Relaxed surfaces of Sr5Pt2Ag2Sb4Cl2 (R-3m)

Miller indices refer to the conventional cell with roughly a = 4.6 Å, c = 66.9 Å. A slab's termination, or an adsorbate's site, needn't be the most stable one. Unless it was free, the lattice is the bulk crystal's, which may come from another functional.

A (12-35) slab (14 Ag, 14 Cl, 14 Pt, 28 Sb and 35 Sr atoms), relaxed in r2SCAN+rVV10 with the first 39 atoms held:
105
Lattice="12.1974 0 0 -0.8712 22.5046 0 0 0 25.9034" pbc="T T F"
Pt 4.356 1.564 11.198
Ag 1.742 5.962 11.186
Sb 8.712 15.048 11.196
Cl 11.326 11.625 11.317
Sr 6.099 21.83 11.452
Cl 1.742 9.53 11.587
Sb 4.356 6.108 11.709
Ag 11.326 15.194 11.718
Pt 8.712 19.592 11.707
Sr 6.97 3.665 11.94
Sr 1.742 12.739 11.948
Sb 9.584 1.519 12.205
Sb 11.326 19.467 12.199
Sr 6.97 8.248 12.456
Sr 1.742 17.321 12.464
Pt 0 1.395 12.697
Ag 9.584 5.793 12.686
Sb 4.356 14.879 12.695
Cl 6.97 11.456 12.816
Sr 1.742 21.661 12.952
Cl 9.584 9.362 13.087
Sb 0 5.939 13.208
Ag 6.97 15.025 13.218
Pt 4.356 19.423 13.206
Sr 2.614 3.497 13.44
Sr 9.584 12.571 13.448
Sb 5.227 1.351 13.705
Sb 6.97 19.299 13.698
Sr 2.614 8.079 13.955
Sr 9.584 17.153 13.963
Pt 7.841 1.226 14.197
Ag 5.227 5.624 14.185
Sb 0 14.711 14.195
Cl 2.614 11.288 14.316
Sr 9.584 21.493 14.451
Cl 5.227 9.193 14.587
Sb 7.841 5.77 14.708
Ag 2.614 14.856 14.717
Pt 0 19.254 14.706
Sb 0.115 20.319 7.666
Sb 5.177 16.658 7.97
Sr 2.179 17.794 8.136
Cl 7.875 12.049 8.172
Sr 8.324 9.153 8.273
Ag 10.774 6.406 8.442
Cl 10.909 10.141 8.371
Sr 3.379 21.964 8.438
Sb 1.201 6.421 8.492
Ag 7.479 15.801 8.931
Pt 5.228 19.114 9.026
Sb 5.992 2.239 9.085
Sr 3.283 4.001 9.062
Sr 10.484 13.086 9.058
Sb 7.729 19.708 9.22
Pt 0.641 22.387 9.151
Sb 0.791 15.216 9.543
Ag 6.15 5.314 9.585
Sr 3.429 8.6 9.587
Sr 10.512 17.696 9.563
Cl 3.469 11.72 9.698
Pt 8.348 1.638 9.989
Cl 6.127 9.639 9.956
Ag 3.572 15.47 10.028
Sr 10.076 21.948 9.993
Sb 8.646 6.42 10.056
Pt 0.814 19.81 10.189
Sr 11.236 3.896 10.443
Sr 6.023 12.928 10.382
Sb 1.746 1.772 10.81
Sb 3.411 19.67 10.786
Sr 11.413 8.387 10.898
Sr 6.075 17.404 11.28
Sr 10.479 3.414 14.624
Sr 5.141 12.431 15.005
Sb 0.945 1.148 15.117
Sb 2.61 19.046 15.094
Sr 10.531 7.89 15.521
Sr 5.318 16.922 15.461
Pt 3.543 1.008 15.714
Sb 7.907 14.398 15.847
Ag 0.784 5.348 15.875
Cl 10.427 11.18 15.948
Pt 8.206 19.18 15.914
Sr 5.606 21.375 15.91
Cl 0.888 9.098 16.205
Sr 6.042 3.123 16.341
Sr 0.927 12.218 16.316
Ag 10.403 15.504 16.319
Sb 3.566 5.603 16.36
Sb 8.825 1.11 16.684
Sr 6.07 7.732 16.845
Sr 1.073 16.817 16.841
Sb 10.561 18.579 16.819
Pt 2.844 20.936 16.752
Pt 11.326 1.704 16.878
Ag 9.075 5.017 16.972
Sb 3.155 14.397 17.411
Cl 5.644 10.677 17.532
Ag 5.78 14.412 17.461
Sr 0.106 21.358 17.466
Sr 8.229 11.666 17.63
Cl 8.679 8.769 17.732
Sr 2.177 3.024 17.768
Sb 11.376 4.16 17.933
Sb 4.242 0.499 18.238

A (11-20) slab (10 Ag, 10 Cl, 10 Pt, 20 Sb and 25 Sr atoms), relaxed in r2SCAN+rVV10 with the first 15 atoms held:
75
Lattice="7.9851 0 0 2.6617 22.3636 0 0 0 24.6204" pbc="T T F"
Sr 0 0 12.31
Pt 5.323 2.196 12.31
Sb 2.662 2.264 12.31
Sr 7.985 4.367 12.31
Ag 2.662 6.565 12.31
Sb 5.323 6.768 12.31
Sr 7.985 8.978 12.31
Cl 2.662 10.156 12.31
Cl 7.985 12.207 12.31
Sr 2.662 13.385 12.31
Sb 5.323 15.595 12.31
Ag 7.985 15.799 12.31
Sr 2.662 17.996 12.31
Sb 7.985 20.099 12.31
Pt 5.323 20.168 12.31
Sb 5.666 6.837 7.357
Cl 2.769 10.206 7.443
Cl 7.878 12.158 7.443
Sb 4.981 15.527 7.357
Sb 2.657 2.301 7.588
Sb 7.99 20.063 7.588
Sr 8.046 9.174 7.749
Sr 2.601 13.19 7.749
Ag 3.06 6.587 7.831
Ag 7.587 15.776 7.831
Sr 7.888 4.4 7.851
Sr 2.759 17.963 7.851
Sr 0 0 7.982
Pt 5.175 2.154 8.187
Pt 5.472 20.21 8.187
Pt 1.444 2.236 9.905
Ag 6.558 6.702 9.916
Sb 1.33 6.784 9.909
Sr 4.014 9.014 9.864
Sr 6.633 13.35 9.864
Sb 9.317 15.579 9.909
Ag 4.089 15.662 9.916
Pt 9.203 20.128 9.905
Sr 3.993 0 10.033
Sr 4.066 4.426 9.991
Cl 6.684 10.216 10.019
Cl 3.963 12.148 10.019
Sr 6.581 17.938 9.991
Sb 6.792 2.249 10.151
Sb 3.854 20.114 10.151
Sb 6.792 2.249 14.469
Sb 3.854 20.114 14.469
Sr 3.993 0 14.588
Sr 4.066 4.426 14.629
Cl 6.684 10.216 14.601
Cl 3.963 12.148 14.601
Sr 6.581 17.938 14.629
Pt 1.444 2.236 14.715
Ag 6.558 6.702 14.704
Sb 1.33 6.784 14.712
Sb 9.317 15.579 14.712
Ag 4.089 15.662 14.704
Pt 9.203 20.128 14.715
Sr 4.014 9.014 14.756
Sr 6.633 13.35 14.756
Pt 5.175 2.154 16.434
Pt 5.472 20.21 16.434
Sr 0 0 16.638
Sr 7.888 4.4 16.77
Ag 3.06 6.587 16.789
Ag 7.587 15.776 16.789
Sr 2.759 17.963 16.77
Sr 8.046 9.174 16.871
Sr 2.601 13.19 16.871
Sb 2.657 2.301 17.032
Sb 7.99 20.063 17.032
Cl 2.769 10.206 17.177
Cl 7.878 12.158 17.177
Sb 5.666 6.837 17.263
Sb 4.981 15.527 17.263

A (12-32) slab (14 Ag, 14 Cl, 14 Pt, 28 Sb and 35 Sr atoms), relaxed in r2SCAN+rVV10 with the first 41 atoms held:
105
Lattice="12.1974 0 0 -5.2275 22.3862 0 0 0 26.6528" pbc="T T F"
Cl 1.742 9.92 11.27
Pt 4.356 1.945 11.415
Sr 1.742 13.146 11.415
Sb 4.356 6.513 11.62
Sr 1.742 17.752 11.622
Sr 1.742 22.115 11.819
Sr 6.97 4.092 12.015
Sb 4.356 15.331 12.017
Sr 6.97 8.698 12.222
Pt 4.356 19.899 12.223
Sb 9.584 1.968 12.423
Cl 6.97 11.924 12.367
Ag 6.97 15.511 12.529
Ag 9.584 6.264 12.616
Sb 6.97 19.808 12.722
Cl 9.584 9.852 12.778
Pt 0 1.877 12.922
Sr -2.614 13.078 12.923
Sb 0 6.445 13.128
Sr -2.614 17.684 13.13
Sr -2.614 22.047 13.326
Sr 2.614 4.024 13.523
Sb 0 15.263 13.525
Sr 2.614 8.63 13.73
Pt 0 19.831 13.73
Sb 5.227 1.9 13.931
Cl 2.614 11.856 13.875
Ag 2.614 15.444 14.036
Ag 5.227 6.197 14.124
Sb 2.614 19.74 14.229
Cl 5.227 9.784 14.285
Pt 7.841 1.809 14.43
Sr 5.227 13.01 14.43
Sb 7.841 6.377 14.635
Sr 5.227 17.616 14.638
Sr 5.227 21.979 14.834
Sr 10.455 3.956 15.03
Sb 7.841 15.195 15.032
Sr -1.742 8.562 15.237
Pt -4.356 19.763 15.238
Cl -1.742 11.788 15.382
Pt 5.388 20.145 8.245
Sb -4.29 20.242 8.226
Sb 1.25 6.672 8.343
Ag -1.403 6.631 8.42
Sb 0.821 16.67 8.592
Sr -2.18 17.791 8.74
Ag 7.575 4.329 9.019
Cl 3.406 12.145 9.186
Sr -1.734 22.228 9.155
Sb 6.016 2.028 9.276
Sr 3.544 4.366 9.318
Sr 3.554 8.972 9.338
Pt 0.878 19.236 9.39
Cl 6.204 10.079 9.649
Ag 3.078 15.73 9.655
Sb 3.362 20.021 9.736
Sb 8.625 6.605 10.007
Sr 6.04 13.091 9.983
Pt 8.47 1.93 10.168
Sr 6.105 17.857 10.159
Sb 8.583 15.36 10.323
Sr 6.04 22.161 10.438
Sr -0.883 4.263 10.549
Sr -0.853 8.819 10.684
Pt -3.436 19.971 10.728
Cl -0.868 11.983 10.763
Ag -0.805 15.637 10.813
Sb 1.714 2.049 10.932
Ag 1.66 6.481 11.01
Sb -0.844 19.909 11.249
Sb 0.918 1.871 15.312
Ag -1.661 15.299 15.639
Ag 0.866 6.255 15.673
Cl 0.881 9.781 15.737
Sb -1.724 19.694 15.712
Pt 3.475 1.75 15.932
Sr 0.787 12.97 15.972
Sr 0.86 17.499 16.087
Sr 0.859 21.941 16.24
Sb 3.594 6.333 16.363
Sr 6.016 3.899 16.498
Pt 3.702 19.695 16.499
Sb 3.563 15.057 16.737
Sr 6.124 8.597 16.771
Sb 8.666 1.718 16.926
Pt 11.24 1.694 17.018
Ag 9.095 6.137 17.01
Cl 6.033 11.832 17.031
Sr 8.768 12.857 17.307
Sr -3.566 17.395 17.316
Cl 8.7 9.759 17.419
Sb 6.154 19.672 17.387
Sr -3.592 21.91 17.462
Ag 4.718 17.328 17.679
Sr 1.678 3.892 17.827
Sb -0.639 6.246 17.974
Sr 1.742 8.502 18.131
Ag 1.346 15.134 18.265
Sb -1.287 15.185 18.343
Pt 6.649 1.644 18.438
Sb 4.138 1.6 18.471
Cl 1.3 11.468 18.606
Sr 3.874 12.46 18.733
Cl 4.351 9.595 19.022

A (11-26) slab (10 Ag, 10 Cl, 10 Pt, 20 Sb and 25 Sr atoms), relaxed in r2SCAN+rVV10 with the first 27 atoms held:
75
Lattice="7.9851 0 0 2.6617 22.8339 0 0 0 26.2636" pbc="T T F"
Cl 6.654 9.482 11.126
Sr 2.662 21.903 11.333
Cl 3.993 11.491 11.541
Pt 5.323 1.22 11.777
Sb 2.662 1.287 11.791
Sr 6.654 12.644 11.778
Sr 7.985 3.347 12.215
Sb 9.316 14.809 12.225
Ag 3.993 15.008 12.266
Ag 2.662 5.499 12.659
Sb 5.323 5.698 12.7
Sr 6.654 17.16 12.709
Sr 7.985 7.863 13.146
Sb 3.993 19.22 13.134
Pt 9.316 19.287 13.148
Cl 2.662 9.016 13.384
Sr 6.654 21.438 13.591
Cl 7.985 11.025 13.798
Pt 1.331 0.754 14.034
Sb 6.654 0.821 14.048
Sr 2.662 12.179 14.036
Sr 3.993 2.881 14.473
Sb 5.323 14.343 14.482
Ag 7.985 14.542 14.523
Ag 6.654 5.034 14.917
Sb 1.331 5.233 14.958
Sr 2.662 16.695 14.967
Sb 9.21 17.034 7.533
Sb 5.72 6.593 7.786
Sr 7.987 4.164 8.103
Ag 3.512 15.885 8.143
Ag 3.134 6.427 8.317
Sr 6.22 17.976 8.349
Sb 3.788 20.259 8.576
Sr 8.051 8.945 8.701
Cl 2.767 10.058 8.671
Pt 9.366 19.331 8.821
Cl 7.888 11.937 9.147
Sr 6.483 22.304 9.32
Sb 6.454 1.586 9.392
Sr 2.559 12.993 9.562
Ag 8.164 15.613 9.746
Pt 1.04 1.711 9.826
Sb 5.388 15.143 9.901
Sr 4.076 3.856 10.091
Ag 6.551 6.12 10.335
Sb 1.352 6.223 10.345
Sr 2.72 17.54 10.709
Sr 3.998 8.385 10.796
Pt 5.212 19.725 10.755
Sb 7.899 19.699 10.935
Sb 7.921 18.808 15.344
Pt 5.237 18.761 15.507
Sr 2.793 21.045 15.467
Sr 3.96 7.237 15.57
Cl 6.556 8.648 15.558
Pt 5.276 0.047 16.234
Cl 3.88 10.622 16.227
Sr 6.582 11.652 16.195
Sb 2.704 0.698 16.357
Ag 3.645 14.124 16.616
Sr 7.682 2.296 16.808
Ag 2.913 4.312 16.991
Sb 9.004 13.809 17.039
Sr 6.572 16.295 17.034
Sb 5.521 4.773 17.438
Pt 9.4 19.228 17.431
Sr 7.866 6.988 17.497
Sb 3.799 18.168 17.689
Sr 6.047 20.643 17.907
Pt 3.537 22.544 17.906
Cl 2.464 8.141 18.101
Sr 2.021 10.983 18.317
Sb 9.136 21.7 18.297
Cl 7.379 10.024 18.565

A (11-29) slab (10 Ag, 10 Cl, 10 Pt, 20 Sb and 25 Sr atoms), relaxed in r2SCAN+rVV10 with the first 29 atoms held:
75
Lattice="7.9851 0 0 -1.3309 23.4084 0 0 0 26.033" pbc="T T F"
Sb 5.323 14.899 11.017
Ag 0 15.093 11.077
Sr 3.993 7.897 11.264
Pt 5.323 0.736 11.463
Sb 2.662 0.801 11.483
Cl 6.654 9.022 11.612
Sr 2.662 17.193 11.726
Sr 0 2.81 12.104
Cl 3.993 10.982 12.218
Sb 0 19.202 12.348
Pt 5.323 19.268 12.368
Sr 6.654 12.107 12.566
Ag 2.662 4.91 12.754
Sb 5.323 5.104 12.814
Sr 2.662 21.365 13.016
Sb 1.331 14.218 13.219
Ag 3.993 14.413 13.279
Sr 0 7.216 13.467
Pt 1.331 0.055 13.665
Sb 6.654 0.12 13.685
Cl 2.662 8.341 13.815
Sr 6.654 16.512 13.929
Sr 3.993 2.129 14.307
Cl 0 10.301 14.421
Sb 3.993 18.521 14.55
Pt 1.331 18.587 14.57
Sr 2.662 11.426 14.769
Ag 6.654 4.229 14.956
Sb 1.331 4.423 15.016
Cl 4.251 12.339 7.701
Sr 0.053 4.039 7.961
Sb 5.687 6.299 7.954
Sb 0.096 21.571 8.219
Sr 6.57 13.726 8.27
Ag 3.113 6.176 8.519
Sb 1.125 15.678 8.626
Pt 5.691 20.724 8.587
Sr 3.135 22.554 8.791
Sr -0.026 8.543 9.112
Ag 3.733 15.912 9.079
Pt 1.259 0.575 9.325
Sb 6.755 1.429 9.294
Cl 2.591 9.586 9.376
Sr 6.917 18.063 9.445
Cl -0.203 11.56 9.697
Sr 4.187 3.487 10.046
Sr 2.64 12.74 10.038
Sb 3.908 19.605 10.101
Pt 1.294 20.214 10.182
Sb 1.345 5.707 10.492
Ag 6.557 5.68 10.473
Sr 6.517 21.947 11.14
Sr 6.791 20.784 14.893
Sb 5.309 13.616 15.54
Ag 0.097 13.643 15.56
Pt 4.03 22.517 15.851
Sb 1.415 23.126 15.932
Sr 4.015 6.582 15.995
Sr 2.467 15.835 15.987
Cl 6.857 7.763 16.336
Sr 7.722 1.259 16.588
Cl 4.063 9.736 16.656
Sb -0.101 17.893 16.739
Pt 5.395 18.747 16.708
Sr 6.68 10.78 16.921
Ag 2.922 3.411 16.954
Sr 2.188 20.177 17.242
Sb 5.529 3.644 17.407
Pt -0.368 22.007 17.446
Ag 3.541 13.147 17.514
Sr 0.084 5.597 17.763
Sb 5.227 21.16 17.814
Sb 0.967 13.023 18.079
Sr 6.601 15.283 18.072
Cl 2.403 6.984 18.332

A (12-38) slab (14 Ag, 14 Cl, 14 Pt, 28 Sb and 35 Sr atoms), relaxed in r2SCAN+rVV10 with the first 38 atoms held:
105
Lattice="12.1974 0 0 3.485 22.7228 0 0 0 25.6915" pbc="T T F"
Cl 7.841 11.747 11.347
Sb 12.197 19.782 11.26
Sr 3.485 3.764 11.444
Sb 13.069 6.216 11.374
Sr 14.811 17.623 11.382
Cl 10.455 9.639 11.479
Sb 5.227 15.171 11.452
Sb 6.099 1.605 11.566
Pt 8.712 1.448 12.049
Ag 7.841 15.282 11.983
Sr 10.455 12.817 12.051
Sr 14.811 21.921 12.156
Ag 6.099 5.838 12.328
Sr 3.485 8.302 12.26
Pt 5.227 19.671 12.262
Sb 7.841 19.514 12.745
Cl 3.485 11.48 12.832
Sr 11.326 3.497 12.929
Sb 8.712 5.949 12.859
Sb 13.069 14.903 12.937
Sr 10.455 17.356 12.867
Cl 6.099 9.372 12.964
Sb 1.742 1.338 13.052
Pt 4.356 1.181 13.535
Sr 6.099 12.55 13.536
Ag 3.485 15.014 13.468
Sr 10.455 21.654 13.641
Sr 11.326 8.035 13.746
Pt 13.069 19.404 13.747
Ag 1.742 5.57 13.813
Sb 3.485 19.247 14.23
Sb 4.356 5.681 14.344
Cl 11.326 11.213 14.317
Sr 6.97 3.229 14.414
Cl 1.742 9.105 14.449
Sb 8.712 14.636 14.422
Sr 6.099 17.088 14.353
Sb 9.584 1.07 14.537
Sb 10.026 6.673 8.086
Sr 4.9 9.459 8.075
Ag 7.395 6.702 8.182
Cl 4.485 12.325 8.152
Sb 13.89 16.075 8.234
Sb 8.959 20.412 8.229
Sr 3.812 22.461 8.229
Cl 7.487 10.423 8.333
Pt 6.397 20.475 8.35
Sb 2.634 2.132 8.364
Ag 4.009 4.516 8.465
Sr 11.297 18.018 8.567
Sr 12.305 4.356 8.789
Sr 7.016 13.344 9.18
Ag 4.164 16.19 9.173
Pt 5.066 2.034 9.307
Sr 12.172 8.855 9.431
Sr 11.317 22.465 9.463
Pt 14.17 20.249 9.648
Sb 5.181 6.611 9.712
Sb 4.467 19.609 9.718
Cl 2.708 9.82 9.797
Cl 12.198 11.891 9.777
Sb 9.547 15.412 9.843
Sr 7.238 17.858 9.914
Sr 7.863 4.063 10.025
Sb 10.49 1.819 10.08
Sr 2.548 13.225 10.277
Ag 12.265 15.47 10.368
Pt 0.988 1.772 10.467
Sr 7.937 8.545 10.724
Sr 7.056 22.216 10.687
Ag 10.377 6.193 10.754
Pt 9.597 19.935 10.758
Sr 6.314 21.497 14.814
Pt 12.192 0.809 15.014
Sr 13.873 12.261 15.02
Ag 11.391 14.638 15.053
Sr 7.054 7.748 15.279
Pt 8.56 19.12 15.286
Ag 9.526 5.155 15.493
Sb 11.207 19.026 15.644
Sr 13.781 16.769 15.705
Sr 2.621 2.871 15.835
Cl 6.919 10.991 15.935
Sb 5.334 0.777 16.02
Sb 12.314 5.313 16.025
Cl 9.606 8.9 16.09
Sb 4.223 14.277 16.102
Ag 6.853 14.459 16.332
Sr 13.601 21.154 16.328
Sr 9.647 11.954 16.425
Pt 7.822 1.438 16.464
Pt 4.513 19.939 16.529
Ag 5.66 4.93 16.627
Sr 2.576 7.481 16.608
Sr 9.467 16.644 17.058
Sr 10.924 2.631 17.222
Sb 6.774 18.88 17.155
Sb 4.266 22.474 17.321
Pt 3.244 0.331 17.43
Cl 2.13 10.42 17.476
Sb 7.946 3.884 17.567
Cl 5.172 8.5 17.555
Sr 4.716 11.394 17.657
Sb 11.653 14.236 17.743
Ag 14.269 14.154 17.683
